Relaxed crystal structures

LiCa4B3N6 (Im-3m), relaxed in HSE06:
{"group": "Im-3m", "cell": {"a": 7.092}, "sites": [["Li", "2a", 0, 0, 0], ["Ca", "8c", 0.25, 0.25, 0.25], ["B", "6b", 0, 0.5, 0.5], ["N", "12e", 0.3126, 0, 0]]}

Na3BN2 (I4/mmm), relaxed in HSE06:
{"group": "I4/mmm", "cell": {"a": 3.98, "c": 10.703}, "sites": [["B", "2a", 0, 0, 0], ["Na", "2b", 0, 0, 0.5], ["Na", "4d", 0, 0.5, 0.25], ["N", "4e", 0, 0, 0.1253]]}

NaZnBN2 (I-4m2), relaxed in HSE06:
{"group": "I-4m2", "cell": {"a": 3.508, "c": 9.746}, "sites": [["B", "2a", 0, 0, 0], ["Na", "2b", 0, 0, 0.5], ["Zn", "2c", 0, 0.5, 0.25], ["N", "4e", 0, 0, 0.136]]}

BN (P-6m2), relaxed in HSE06:
{"group": "P-6m2", "cell": {"a": 2.495, "c": 4.483}, "sites": [["B", "1a", 0, 0, 0], ["N", "1c", "1/3", "2/3", 0]]}
